Relaxed structures: amorphous SiO2/HfO2 with an oxide layer of 75% Cs and 25% Sc

Each slab has the added oxide between SiO2 below and HfO2 above. Learned potentials melted, quenched and relaxed it. DFT then relaxed only its middle, for up to 12 steps.

A slab (Cs6Hf24O102Sc2Si24), relaxed in r2SCAN:
158
Lattice="10.5 0 0 0 10.5 0 0 0 30" pbc="T T F"
O 4.233 2.712 5.222
O 6.726 3.791 5.152
O 1.91 1.123 5.612
O 9.252 4.657 5.649
Si 5.255 3.833 5.838
O 4.84 5.424 5.816
O 0.233 6.815 5.965
O 0.331 9.541 5.987
Si 3.357 1.663 6.138
Si 7.985 3.82 6.18
O 4.16 0.255 6.366
O 8.543 8.26 6.441
O 8.288 2.269 6.499
Si 10.364 5.351 6.604
Si 10.164 8.204 6.6
Si 1.011 0.326 6.713
O 1.026 4.237 6.747
O 6.202 9.382 6.84
O 4.175 7.852 6.972
Si 4.406 6.244 7.182
Si 4.647 9.438 7.219
O 10.489 1.35 7.419
O 2.946 2.609 7.419
O 5.408 3.419 7.434
Si 7.622 9.087 7.494
O 7.623 4.59 7.571
O 3.037 5.492 7.573
Si 8.918 1.454 7.737
Si 2.288 4.052 7.748
O 8.337 10.475 7.831
O 1.908 10.267 7.937
O 9.9 5.67 8.136
O 10.433 8.205 8.215
Si 6.268 4.406 8.424
O 5.475 5.844 8.39
O 4.267 9.809 8.76
O 7.386 8.302 8.879
O 8.599 2.178 9.134
Si 10.288 6.881 9.142
Si 2.713 9.967 9.292
O 2.164 4.08 9.404
O 6.421 3.962 9.901
O 1.003 6.33 10.02
O 2.443 8.594 10.079
Cs 5.168 1.662 10.204
O 9.318 7.409 10.32
Si 8.091 8.47 10.319
O 2.415 0.666 10.358
O 8.413 10.057 10.439
Si 8.796 1.154 10.47
Si 2.121 5.295 10.511
O 10.382 1.065 10.632
O 3.41 6.274 10.809
Si 3.374 7.857 11.212
O 4.859 8.456 11.214
Si 1.228 0.922 11.479
O 7.303 7.916 11.601
O 7.903 1.745 11.678
O 1.809 4.719 11.981
O 1.31 2.256 12.329
Cs 6.265 4.991 12.417
Si 6.009 8.577 12.398
O 6.407 10.154 12.391
O 1.216 10.198 12.543
O 2.78 8.217 12.693
O 3.719 2.985 12.756
Si 7.181 0.951 12.943
Si 2.148 3.475 12.984
O 3.714 0.309 13.133
O 5.933 1.902 13.396
Si 2.527 9.693 13.428
Si 4.326 1.759 13.69
Cs 9.908 7.839 13.685
O 5.725 7.863 13.754
O 8.246 0.645 14.053
O 1.842 3.768 14.5
O 2.231 9.461 14.959
O 4.006 1.943 15.213
Cs 3.422 6.447 15.615
Sc 9.374 0.71 15.703
O 0.697 1.358 16.033
O 10.075 9.427 16.035
Sc 2.344 2.554 16.195
Cs 5.748 9.965 16.241
Hf 1.347 9.951 16.84
O 8.245 1.245 17.198
O 2.835 4.06 17.362
O 2.791 0.871 17.465
Cs 8.162 4.441 17.497
O 2.49 8.477 17.597
O 6.779 6.77 18.717
O 0.006 10.08 18.715
O 9.758 6.54 18.885
Hf 8.877 0.929 19.021
O 9.857 2.68 18.988
O 4.847 2.772 19.006
O 4.849 9.789 19.016
O 4.094 6.275 19.146
O 7.673 9.667 19.088
Hf 3.341 4.308 19.225
Hf 3.63 1.06 19.27
Hf 8.284 7.818 19.381
Hf 3.361 8.229 19.374
O 2.355 2.464 19.943
O 1.565 4.811 19.973
O 2.497 10.112 20.111
O 7.27 1.31 20.306
O 6.983 4.582 20.336
O 1.697 7.761 20.367
Hf 0.481 2.984 20.532
Hf 0.314 6.254 20.51
Hf 5.813 6.261 20.467
Hf 0.661 9.645 20.595
Hf 6.134 9.829 20.585
Hf 6.044 2.907 20.652
O 10.13 0.981 20.991
O 7.087 7.929 20.965
O 4.621 8.125 21.04
O 9.747 8.121 21.014
O 4.781 1.009 21.068
O 4.526 4.503 21.056
O 9.828 4.556 21.137
O 0.55 2.804 22.708
O 5.8 2.807 22.708
O 0.548 6.295 22.71
O 5.799 6.297 22.71
O 0.546 9.796 22.706
O 5.796 9.8 22.704
O 3.272 2.797 22.908
O 8.521 2.799 22.902
O 3.27 6.295 22.909
O 8.52 6.297 22.906
O 3.268 9.793 22.902
O 8.519 9.799 22.896
Hf 4.381 1.045 23.19
Hf 9.634 1.048 23.188
Hf 4.387 4.547 23.196
Hf 9.636 4.548 23.192
Hf 4.382 8.045 23.192
Hf 9.633 8.047 23.189
Hf 1.798 2.794 24.295
Hf 7.048 2.796 24.292
Hf 1.796 6.292 24.297
Hf 7.048 6.297 24.295
Hf 1.795 9.791 24.293
Hf 7.047 9.797 24.288
O 0.5 1.049 24.662
O 2.94 1.039 24.715
O 8.192 1.045 24.713
O 5.751 1.051 24.661
O 0.503 4.547 24.67
O 2.946 4.543 24.722
O 8.195 4.546 24.715
O 5.754 4.55 24.671
O 0.499 8.044 24.665
O 2.941 8.044 24.72
O 5.752 8.052 24.663
O 8.192 8.05 24.714

A slab (Cs6Hf24O102Sc2Si24), relaxed in r2SCAN:
158
Lattice="10.5 0 0 0 10.5 0 0 0 31" pbc="T T F"
O 2.177 1.953 5.396
O 4.917 3.121 5.658
O 10.025 1.533 5.814
O 7.594 2.522 5.91
O 1.139 9.95 5.916
O 7.888 10.375 6.043
Si 1.027 1.058 6.174
Si 3.613 2.255 6.169
O 4.228 0.771 6.343
O 7.317 7.693 6.44
Si 8.544 1.323 6.459
Si 6.32 3.353 6.495
O 6.665 4.953 6.502
O 0.892 7.412 6.655
O 9.104 5.886 6.776
O 3.289 8.769 6.794
O 0.946 4.78 6.997
Si 1.653 8.799 6.963
Si 7.343 9.203 7.043
Si 7.544 6.204 7.083
Si 0.102 6.146 7.304
Si 4.272 9.977 7.312
O 5.803 9.532 7.435
O 3.107 3.1 7.469
O 1.308 1.248 7.78
O 6.145 2.661 7.973
Si 2.081 4.221 8.004
O 8.712 1.345 8.103
O 8.376 9.32 8.323
O 3.034 5.487 8.36
O 1.35 9.315 8.505
O 3.615 0.023 8.697
O 7.179 6.339 8.661
Si 2.012 0.276 8.891
O 10.498 6.438 8.884
Si 8.544 0.18 9.227
O 1.425 3.69 9.376
O 5.243 4.508 9.426
Si 5.811 3.016 9.546
Si 4.003 5.492 9.647
O 4.792 6.865 9.927
Si 6.434 6.843 9.989
O 7.131 0.37 10.058
O 4.585 2.135 10.19
O 6.713 8.399 10.213
O 1.75 0.922 10.303
O 9.627 0.145 10.437
Si 0.32 6.876 10.451
O 7.003 3.048 10.663
Si 1.649 4.339 10.834
O 1.518 7.792 10.806
O 3.136 5.012 10.935
Si 6.378 9.744 10.969
O 4.804 10.127 11.041
O 9.353 7.317 11.075
O 0.529 5.387 11.213
O 7.005 6.092 11.305
Si 4.58 1.168 11.491
Si 1.756 1.515 11.767
O 1.6 3.112 11.882
Si 9.549 0.435 12.056
Si 8.403 6.542 12.101
Si 7.123 2.53 12.236
O 8.499 1.632 12.342
O 3.214 1.178 12.389
O 5.773 1.613 12.461
O 6.761 9.668 12.524
O 0.529 0.901 12.596
Cs 3.511 7.649 12.716
O 8.847 5.339 13
O 9.263 9.653 12.98
O 7.77 7.498 13.327
O 7.071 3.507 13.473
Si 7.839 9.117 13.623
Sc 6.936 5.397 14.091
Cs 0.416 4.237 14.317
O 5.07 5.56 14.515
O 7.636 9.509 15.123
Cs 3.3 1.258 15.421
Cs 8.051 2.003 16.138
O 7.232 5.449 16.085
Sc 5.102 4.895 16.404
O 5.02 2.945 16.615
O 10.41 5.902 16.875
O 1.685 3.35 16.954
Cs 10.011 9.132 17.093
O 3.431 5.773 17.256
Cs 5.738 9.109 17.348
Hf 8.54 5.747 17.567
Hf 1.521 5.174 17.813
O 6.651 1.356 18.486
O 8.625 4.126 18.515
O 5.657 4.671 18.523
O 0.339 0.986 18.603
O 3.533 1.16 18.623
Hf 5.098 2.684 18.638
Hf 1.777 2.337 18.738
O 8.633 7.12 18.939
O 3.3 3.777 19.196
O 0.678 4.041 19.302
Hf 4.068 5.699 19.314
O 2.059 6.597 19.28
O 5.271 7.284 19.453
O 1.838 9.556 19.91
O 8.727 10.076 19.879
Hf 7.132 0.705 20.298
Hf 9.434 4.18 20.336
O 5.421 9.947 20.327
Hf 0.095 0.09 20.43
Hf 3.485 0.15 20.518
O 1.832 1.616 20.733
O 5.395 2.089 20.655
O 8.759 2.256 20.677
Hf 8.809 7.409 20.983
Hf 1.799 7.608 21.02
O 7.97 5.449 21.175
O 10.498 8.569 21.2
O 0.059 5.925 21.254
O 3.689 6.084 21.306
Hf 5.299 8.025 21.255
O 7.212 8.351 21.532
O 3.442 8.784 21.547
O 0.074 3.437 22.154
O 3.581 3.435 22.272
O 0.011 0.833 22.409
O 3.622 0.899 22.438
O 7.157 0.884 22.425
O 7.093 3.392 22.433
Hf 1.876 2.453 22.669
Hf 5.334 2.475 22.678
Hf 8.808 2.423 22.779
O 1.86 6.857 23.056
O 5.362 6.856 23.051
O 8.874 6.853 23.055
Hf 0.132 5.32 23.255
Hf 3.632 5.323 23.253
Hf 7.137 5.321 23.253
O 1.865 9.428 23.733
O 5.371 9.429 23.721
O 8.865 9.424 23.736
O 1.881 4.334 23.752
O 5.382 4.337 23.75
O 8.881 4.33 23.76
Hf 0.111 0.026 24.28
Hf 3.612 0.029 24.27
Hf 7.113 0.028 24.282
O 1.871 1.364 24.435
O 5.369 1.364 24.437
O 8.872 1.36 24.453
Hf 1.868 7.76 24.862
Hf 5.369 7.765 24.857
Hf 8.871 7.756 24.863
O 0.122 6.505 25
O 3.621 6.509 24.994
O 7.122 6.511 24.991
O 0.117 8.946 25.582
O 7.111 8.949 25.582
O 3.624 8.951 25.573

A slab (Cs6Hf24O102Sc2Si24), relaxed in r2SCAN:
158
Lattice="10.5 0 0 0 10.5 0 0 0 30" pbc="T T F"
O 4.544 0.043 5.345
O 7.251 0.693 5.261
O 0.292 7.362 5.292
O 1.915 9.595 5.417
O 9.718 9.804 5.377
O 3.735 7.748 5.486
O 5.562 2.706 5.735
O 0.119 4.393 5.71
Si 5.759 1.071 5.898
Si 0.486 8.895 5.862
Si 3.477 9.357 5.867
Si 8.717 0.44 5.993
O 9.642 1.796 5.992
O 4.323 5.068 5.992
Si 0.344 5.976 6.189
Si 3.5 6.407 6.448
Si 5.507 4.121 6.607
Si 10.071 3.192 6.704
O 6.832 5.11 6.739
O 1.92 6.02 6.666
O 9.479 6.137 7.118
O 5.866 0.78 7.495
O 8.721 3.647 7.469
O 0.529 8.757 7.496
O 3.595 9.379 7.496
O 8.28 10.356 7.465
Si 8.234 5.179 7.606
O 0.654 3.058 7.92
O 4.152 6.838 7.875
O 6.113 8.684 7.881
O 5.189 3.599 8.115
Si 6.819 10.139 8.148
Si 4.563 8.34 8.3
O 0.574 0.648 8.492
Si 0.458 9.596 8.868
O 2.644 3.331 9.148
O 7.867 5.504 9.132
Si 1.257 2.116 9.177
Si 4.192 3.659 9.415
O 9.704 8.958 9.681
O 6.947 10.288 9.748
Cs 1.291 6.045 9.783
O 4.37 8.507 9.838
O 4.269 5.222 10.008
O 1.63 9.295 10.009
O 2.368 1.22 10.13
O 0.041 2.56 10.277
O 4.865 2.828 10.671
Si 8.013 5.671 10.73
O 8.462 7.158 11.027
Si 2.15 10.432 11.069
Si 9.487 8.417 11.228
O 9.184 4.655 11.275
Si 7.064 10.024 11.334
O 6.527 5.527 11.407
Si 4.907 5.654 11.433
Si 4.489 8.597 11.414
Si 9.847 3.166 11.589
O 4.256 7.07 11.939
O 5.995 8.904 11.851
O 8.514 9.582 11.867
O 3.408 9.699 11.865
O 6.618 0.825 12.119
O 0.195 8.018 12.139
O 1.292 0.591 12.319
Si 4.622 3.046 12.266
O 8.63 2.436 12.367
O 4.281 4.64 12.536
O 0.66 3.249 12.613
O 3.292 2.284 12.759
Si 1.696 2.005 13.055
Si 7.282 1.872 13.163
O 5.976 2.913 13.156
Cs 1.823 6.465 13.765
O 7.616 1.414 14.624
O 1.56 1.916 14.632
Cs 9.588 9.188 14.997
O 2.416 9.326 15.502
Cs 9.586 3.26 15.69
Cs 5.798 9.246 15.733
Cs 5.243 3.963 15.926
Sc 2.245 0.736 16.051
O 3.97 1.43 16.75
O 0.841 6.877 16.805
O 7.568 7.175 16.926
O 0.527 0.721 17
O 3.871 7.1 17.108
Hf 2.322 8.201 17.086
O 2.77 9.872 18.338
O 9.261 4.971 18.436
O 5.935 2.503 18.519
O 9.133 2.343 18.585
O 2.257 4.84 18.605
Hf 0.527 6.049 18.613
Hf 7.697 6.405 18.597
O 5.829 10.403 18.642
Hf 4.14 1.251 18.683
O 5.811 5.382 18.703
O 9.001 10.314 18.698
Hf 0.265 1.102 18.874
O 2.17 1.938 18.868
Sc 3.897 6.219 18.95
Hf 7.461 1.27 19.097
O 1.909 7.482 19.175
O 9.648 7.414 19.259
O 7.268 7.981 19.87
Hf 5.797 3.908 20.149
O 4.23 7.907 20.084
O 4.11 2.68 20.218
Hf 2.239 3.574 20.185
Hf 9.234 3.794 20.188
Hf 9.076 9.032 20.168
Hf 2.494 9.099 20.179
Hf 5.73 9.179 20.229
O 0.385 2.574 20.438
O 0.554 10.055 20.407
O 7.495 2.622 20.548
O 0.473 5.133 20.592
O 7.592 5.149 20.643
O 4.011 10.457 20.639
O 4.002 5.112 20.682
O 7.465 10.425 20.716
O 2.267 3.985 22.305
O 5.767 3.983 22.303
O 9.264 3.985 22.306
O 2.268 9.235 22.302
O 5.765 9.232 22.304
O 9.264 9.235 22.301
O 2.267 1.262 22.498
O 5.766 1.258 22.498
O 9.265 1.261 22.497
O 2.265 6.51 22.496
O 5.766 6.507 22.498
O 9.265 6.509 22.497
Hf 0.516 0.147 22.785
Hf 4.015 0.144 22.789
Hf 7.515 0.144 22.788
Hf 0.515 5.395 22.789
Hf 4.015 5.394 22.786
Hf 7.515 5.394 22.789
Hf 2.267 2.73 23.889
Hf 5.767 2.729 23.887
Hf 9.266 2.73 23.888
Hf 2.267 7.98 23.885
Hf 5.766 7.978 23.887
Hf 9.266 7.98 23.885
O 0.516 1.582 24.313
O 4.016 1.58 24.315
O 7.517 1.58 24.314
O 0.516 4.023 24.262
O 4.017 4.021 24.26
O 7.513 4.021 24.261
O 0.516 6.833 24.313
O 4.015 6.83 24.311
O 7.516 6.83 24.314
O 0.515 9.273 24.254
O 4.015 9.271 24.261
O 7.516 9.271 24.26

A slab (Cs6Hf24O102Sc2Si24), relaxed in r2SCAN:
158
Lattice="10.5 0 0 0 10.5 0 0 0 30" pbc="T T F"
O 6.674 5.241 5.251
O 9.338 4.465 5.391
O 5.724 2.921 5.495
O 8.583 6.984 5.48
O 5.652 0.36 5.624
O 3.814 4.537 5.706
O 0.122 8.522 5.722
O 7.84 9.416 5.719
O 0.932 2.723 5.767
Si 5.435 4.437 5.949
Si 8.158 5.497 5.88
O 5.369 8.294 5.871
O 1.144 0.239 5.965
O 3.397 1.702 6.058
O 3.029 6.829 6.087
Si 9.041 8.372 6.136
Si 5.002 1.686 6.241
Si 0.051 3.935 6.345
Si 6.322 9.556 6.285
Si 1.845 1.586 6.468
O 1.177 5.092 6.567
O 2.973 9.179 6.612
Si 1.333 9.261 6.569
Si 2.759 5.348 6.668
Si 4.019 7.942 6.703
O 5.596 4.886 7.512
O 8.157 5.403 7.508
O 9.838 3.473 7.74
O 5.412 1.902 7.786
O 8.956 8.503 7.758
O 6.14 9.698 7.902
O 1.737 1.59 8.087
O 4.577 7.365 8.139
O 0.969 8.95 8.126
O 3.217 5.222 8.251
Si 8.679 4.283 8.558
Si 4.744 5.787 8.565
O 9.903 0.354 8.82
Si 9.995 9.21 8.771
O 7.448 3.324 9.016
Si 6.2 2.27 9.174
Si 0.691 1.311 9.367
Si 5.737 9.976 9.431
O 4.182 10.386 9.603
O 9.241 5.301 9.736
O 6.623 0.816 9.833
O 5.47 5.977 9.97
O 9.796 8.157 10.046
O 1.619 0.225 10.228
O 0.101 2.414 10.3
O 5.346 3.038 10.299
O 6.036 8.688 10.372
Si 9.204 6.702 10.626
Cs 2.338 7.417 10.58
Si 3.14 0.265 10.827
Si 6.081 7.148 10.969
O 7.669 6.86 11.093
O 3.352 1.821 11.327
Si 4.38 3.036 11.623
O 3.772 4.485 11.829
O 10.08 6.433 11.943
Cs 8.382 3.328 12.056
O 3.242 9.79 12.053
O 5.318 7.018 12.352
Cs 0.923 1.152 12.957
O 5.266 2.639 12.992
O 0.443 3.85 13.44
Sc 4.044 5.709 13.397
Hf 0.546 5.692 13.525
O 2.313 6.507 13.502
Cs 5.564 9.853 13.464
Si 4.988 3.104 14.589
O 3.754 4.11 14.648
O 6.334 4.09 14.942
O 5.174 6.492 15.271
O 10.33 5.897 15.364
O 4.82 1.788 15.504
O 7.818 6.29 15.702
Si 6.384 5.483 15.806
Cs 8.99 9.709 15.845
Cs 0.677 3.132 16.177
Si 9.277 6.27 16.516
O 5.565 9.254 16.717
O 7.221 1.284 16.821
Hf 4.422 7.72 16.757
O 2.712 8.568 16.862
Sc 5.343 0.706 17.107
O 9.787 7.559 17.333
O 6.147 5.259 17.385
O 9.173 5.209 17.77
O 2.7 3.245 18.363
O 1.523 6.717 18.482
O 4.084 6.885 18.545
O 3.562 0.055 18.636
Hf 7.876 1.517 18.626
O 9.849 2.052 18.581
Hf 2.133 8.732 18.822
O 8.39 9.971 18.829
O 1.033 10.446 18.8
Hf 7.358 5.216 19.03
Hf 2.529 5.1 19.082
O 7.984 7.267 19.081
O 5.958 0.977 19.158
Hf 2.175 1.585 19.32
Hf 10.133 6.627 19.31
O 7.734 3.346 19.388
O 0.721 4.673 19.732
Si 7.671 8.731 19.663
O 0.386 8.411 19.968
O 6.064 8.768 20.028
Hf 9.743 3.29 20.301
Hf 4.715 10.493 20.335
Hf 10.057 10.455 20.349
O 6.068 5.609 20.392
O 8.93 5.268 20.54
Hf 4.794 7 20.469
O 3.407 8.752 20.595
O 0.746 1.733 20.698
O 3.478 1.516 20.802
O 8.655 1.468 20.821
O 3.342 5.522 20.772
O 8.581 8.945 20.957
O 4.63 3.458 22.479
O 9.881 3.472 22.486
O 4.637 6.953 22.487
O 9.889 6.977 22.496
O 4.635 10.455 22.484
O 9.887 10.463 22.489
O 2.1 3.461 22.672
O 7.353 3.467 22.679
O 2.107 6.964 22.684
O 7.359 6.966 22.691
O 2.106 10.461 22.681
O 7.356 10.462 22.685
Hf 3.217 1.712 22.961
Hf 8.466 1.716 22.966
Hf 3.22 5.21 22.962
Hf 8.471 5.216 22.975
Hf 3.222 8.711 22.968
Hf 8.475 8.716 22.98
Hf 0.632 3.464 24.069
Hf 5.878 3.46 24.067
Hf 0.638 6.966 24.079
Hf 5.883 6.959 24.075
Hf 0.633 10.465 24.074
Hf 5.882 10.459 24.072
O 4.581 1.711 24.438
O 9.832 1.723 24.44
O 4.585 5.204 24.441
O 9.84 5.22 24.449
O 4.587 8.708 24.445
O 1.776 1.715 24.491
O 7.023 1.712 24.491
O 1.782 5.21 24.49
O 7.028 5.209 24.5
O 1.782 8.716 24.496
O 7.028 8.712 24.502
O 9.838 8.724 24.46

A slab (Cs6Hf24O102Sc2Si24), relaxed in r2SCAN:
158
Lattice="10.5 0 0 0 10.5 0 0 0 30" pbc="T T F"
O 9.456 5.36 5.276
O 6.75 5.894 5.297
O 4.896 7.964 5.272
O 4.37 0.25 5.572
O 0.571 7.324 5.572
O 1.628 4.806 5.658
O 4.18 5.397 5.73
O 2.514 9.02 5.673
Si 5.356 6.507 5.891
O 6.089 2.103 6.039
O 3.513 2.834 6.017
Si 0.357 5.767 6.011
Si 4.083 9.208 5.996
O 0.042 10.028 6.026
Si 8.049 5.33 6.103
Si 1.043 8.726 6.233
Si 3.06 4.377 6.331
Si 4.574 1.642 6.39
O 7.927 3.803 6.611
O 8.487 1.21 6.808
Si 7.349 2.369 7.019
Si 9.803 0.37 7.23
O 8.207 6.273 7.423
O 5.62 6.753 7.473
O 0.142 5.611 7.632
O 4.476 9.098 7.577
O 1.114 8.47 7.825
O 0.369 1.413 7.935
O 4.504 1.344 7.995
O 2.906 4.525 7.954
Si 4.758 7.742 8.411
O 9.441 9.755 8.359
Si 9.351 6.058 8.537
O 6.78 2.412 8.556
O 3.315 7.041 8.577
Si 0.017 8.71 8.983
Si 5.571 1.56 9.189
Si 2.972 5.578 9.188
O 9.625 7.405 9.353
Si 0.553 1.682 9.555
O 8.926 4.962 9.636
O 6.074 0.121 9.725
O 5.476 8.097 9.825
O 0.43 3.275 9.874
O 1.984 1.096 10.017
O 1.596 5.826 10.015
O 4.076 5.123 10.293
O 0.74 9.119 10.316
O 4.989 2.365 10.443
O 9.953 1.016 10.541
Si 5.328 9.508 10.625
Si 9.768 4.067 10.695
O 3.756 9.836 10.77
Si 2.61 0.351 11.31
O 8.739 3.093 11.446
Si 1.323 5.924 11.613
O 10.448 5.067 11.813
Si 9.237 1.554 11.928
Si 4.151 5.228 11.944
Si 0.546 8.91 11.936
Si 4.682 2.301 12.023
Cs 7.765 6.969 11.962
O 7.93 0.624 12.056
O 5.97 9.481 12.118
O 3.273 1.529 12.203
O 1.225 7.418 12.171
O 2.554 5.267 12.427
O 1.678 10.044 12.365
O 5.04 6.354 12.538
O 4.598 3.79 12.595
O 9.686 8.981 12.665
O 5.767 1.552 12.918
Si 6.693 0.209 12.98
O 10.034 1.727 13.271
Cs 3.596 8.304 13.97
Cs 1.85 2.879 14.37
O 6.931 10.372 14.515
Cs 8.043 3.232 14.976
O 3.96 0.337 15.193
Cs 9.902 10.064 15.401
Cs 4.673 4.968 15.751
Sc 5.649 0.36 16.08
O 5.628 2.333 16.49
O 1.979 8.569 16.597
Sc 2.905 10.364 16.742
O 1.771 1.535 16.796
O 4.798 9.221 17.157
O 3.514 3.701 18.221
O 3.86 1.028 18.269
O 0.018 3.703 18.279
O 7.188 3.795 18.293
O 10.471 6.476 18.281
O 7.06 6.554 18.282
O 3.607 6.713 18.308
Hf 1.642 7.731 18.328
O 7.235 9.042 18.333
O 7.186 1.242 18.364
O 10.406 8.976 18.363
O 10.341 1.218 18.477
Hf 1.729 2.523 18.497
Hf 5.394 2.595 18.47
Hf 5.443 7.892 18.536
Hf 8.804 7.837 18.83
Hf 8.806 2.606 18.865
O 2.122 9.367 19.466
Hf 3.547 5.222 19.8
Hf 0.115 5.161 19.864
Hf 7.032 5.198 19.85
Hf 0.102 10.38 19.853
Hf 7.107 10.441 19.886
Hf 3.681 0.063 19.978
O 1.828 4.089 20.049
O 5.298 4.113 19.953
O 5.256 9.298 19.962
O 8.836 4.074 20.227
O 1.858 1.309 20.251
O 5.386 1.371 20.329
O 1.773 6.615 20.27
O 5.357 6.611 20.303
O 8.836 9.295 20.264
O 8.763 1.311 20.421
O 8.799 6.574 20.36
O 0.076 0.195 22.001
O 3.586 0.195 22.003
O 7.077 0.193 22.006
O 0.076 5.445 22.002
O 3.583 5.446 22.003
O 7.077 5.442 22.005
O 0.075 2.719 22.194
O 3.578 2.72 22.196
O 7.075 2.718 22.202
O 0.078 7.97 22.193
O 3.58 7.97 22.197
O 7.078 7.969 22.199
Hf 1.828 1.606 22.485
Hf 5.326 1.603 22.49
Hf 8.825 1.603 22.488
Hf 1.828 6.856 22.485
Hf 5.329 6.853 22.489
Hf 8.827 6.854 22.487
Hf 0.077 4.19 23.583
Hf 3.578 4.189 23.586
Hf 7.076 4.189 23.588
Hf 0.079 9.44 23.584
Hf 3.581 9.44 23.586
Hf 7.079 9.439 23.588
O 1.829 0.232 23.954
O 5.328 0.23 23.964
O 8.828 0.232 23.961
O 1.825 3.042 24.009
O 5.324 3.039 24.016
O 8.828 3.041 24.013
O 1.826 5.482 23.955
O 5.327 5.48 23.962
O 8.826 5.482 23.959
O 1.828 8.292 24.011
O 5.329 8.289 24.015
O 8.83 8.291 24.011

A slab (Cs6Hf24O102Sc2Si24), relaxed in r2SCAN:
158
Lattice="10.5 0 0 0 10.5 0 0 0 30" pbc="T T F"
O 3.771 7.743 5.261
O 9.585 5.311 5.364
O 9.933 0.17 5.539
O 9.465 2.635 5.487
O 1.26 6.575 5.537
O 5.697 9.625 5.541
O 1.648 9.165 5.638
O 7.476 1.032 5.901
O 9.752 8.157 5.917
O 6.062 6.858 6.032
Si 2.315 7.725 5.957
Si 5.131 8.196 6.047
Si 10.224 6.617 6.102
O 4.958 1.707 6.238
Si 9.016 1.282 6.255
Si 9.757 3.975 6.292
Si 0.182 9.459 6.254
Si 6.038 0.501 6.364
O 5.662 4.224 6.606
O 0.708 3.971 7.009
Si 4.71 3.021 7.176
O 3.136 3.356 7.204
Si 5.891 5.716 7.206
O 8.655 4.036 7.481
O 2.402 7.455 7.567
O 4.741 8.423 7.618
O 9.818 6.382 7.674
O 0.458 9.829 7.83
O 6.136 0.165 7.924
O 9.345 1.273 7.875
Si 1.774 3.389 8.074
O 4.539 5.926 8.097
O 7.151 5.95 8.195
Si 8.667 5.42 8.315
Si 3.788 7.325 8.374
O 1.317 1.88 8.505
Si 0.189 0.711 8.664
O 5.104 2.772 8.72
O 1.86 4.372 9.356
Si 5.839 10.47 9.493
O 9.098 5.003 9.779
O 4.239 10.243 9.831
O 3.54 7.662 9.914
O 6.586 9.136 10.059
O 0.095 0.266 10.211
O 6.33 1.298 10.342
Si 5.485 2.72 10.307
Si 3.649 9.048 10.762
Si 1.568 4.387 10.947
O 6.285 4.008 10.96
O 6.385 6.645 11.1
O 9.156 7.279 11.104
O 4.164 2.492 11.216
Si 9.443 5.699 11.167
O 2.158 9.352 11.32
O 0.889 2.991 11.373
O 0.527 5.544 11.439
Si 6.315 8.243 11.409
Si 0.748 10.161 11.571
O 2.925 4.675 11.789
O 4.793 8.696 11.896
Si 6.694 5.275 11.98
O 8.371 5.024 12.199
O 10.125 9.28 12.332
Si 3.697 3.387 12.523
Si 9.011 8.12 12.496
O 7.467 8.704 12.479
O 1.053 0.762 12.671
Si 0.976 2.379 12.911
Cs 7.825 1.528 13.25
O 2.529 2.667 13.379
O 4.928 3.777 13.395
O 6.404 5.734 13.494
Cs 2.147 6.963 13.764
O 9.311 7.252 13.795
O 10.364 2.788 13.918
Sc 8.322 5.589 14.629
O 7.421 3.749 14.996
Sc 5.607 4.577 15.177
Cs 1.762 1.002 15.901
O 4.14 3.294 15.884
O 7.132 6.365 15.987
O 2.918 8.707 15.983
O 9.609 4.863 16.107
Cs 9.405 8.888 16.406
O 1.997 5.848 16.847
O 4.564 5.884 16.802
O 8.108 1.454 16.931
Hf 8.175 3.337 16.856
Hf 3.397 4.217 17.338
Hf 3.177 7.5 17.343
Cs 5.312 0.621 17.52
O 6.576 4.248 17.566
Hf 0.312 5.018 17.667
O 1.565 3.251 17.793
Hf 6.442 6.316 17.855
O 5.003 7.975 18.283
O 7.766 7.867 18.369
O 9.373 3.765 18.562
O 10.28 6.665 18.653
O 4.271 3.22 18.766
O 1.923 8.194 18.853
O 1.45 0.859 19.611
O 1.747 4.961 19.55
O 7.575 5.64 19.634
O 4.916 5.909 19.839
Hf 1.602 2.863 19.904
Cs 8.581 0.487 19.951
Hf 8.603 7.313 20.048
O 3.951 9.833 20.024
Hf 1.143 6.659 20.335
Hf 4.901 8.013 20.282
Hf 2.058 9.633 20.319
Hf 5.014 4.02 20.409
Hf 8.703 4.176 20.468
O 6.836 3.177 20.828
O 10.413 8.328 20.828
O 10.314 2.894 20.897
O 9.887 5.755 20.93
O 6.819 8.081 20.921
O 3.277 3.003 21.003
O 2.99 7.677 21.032
O 1.504 4.24 22.591
O 5.01 4.239 22.584
O 8.508 4.24 22.587
O 1.509 9.491 22.601
O 5.011 9.491 22.601
O 8.512 9.494 22.602
O 1.508 1.713 22.788
O 5.009 1.712 22.787
O 8.509 1.712 22.795
O 1.51 6.965 22.788
O 5.01 6.965 22.784
O 8.509 6.967 22.789
Hf 3.259 2.829 23.071
Hf 6.759 2.828 23.073
Hf 10.258 2.83 23.077
Hf 3.26 8.082 23.082
Hf 6.76 8.082 23.081
Hf 10.26 8.083 23.083
Hf 1.509 0.247 24.183
Hf 5.008 0.246 24.184
Hf 8.509 0.244 24.188
Hf 1.509 5.493 24.175
Hf 5.009 5.492 24.169
Hf 8.507 5.492 24.173
O 3.26 4.2 24.54
O 6.758 4.198 24.542
O 10.255 4.2 24.548
O 3.259 1.396 24.605
O 6.755 1.393 24.609
O 10.26 1.395 24.609
O 3.261 6.641 24.602
O 6.757 6.639 24.602
O 10.259 6.64 24.603
O 6.76 9.45 24.557
O 3.259 9.453 24.555
O 10.262 9.452 24.558
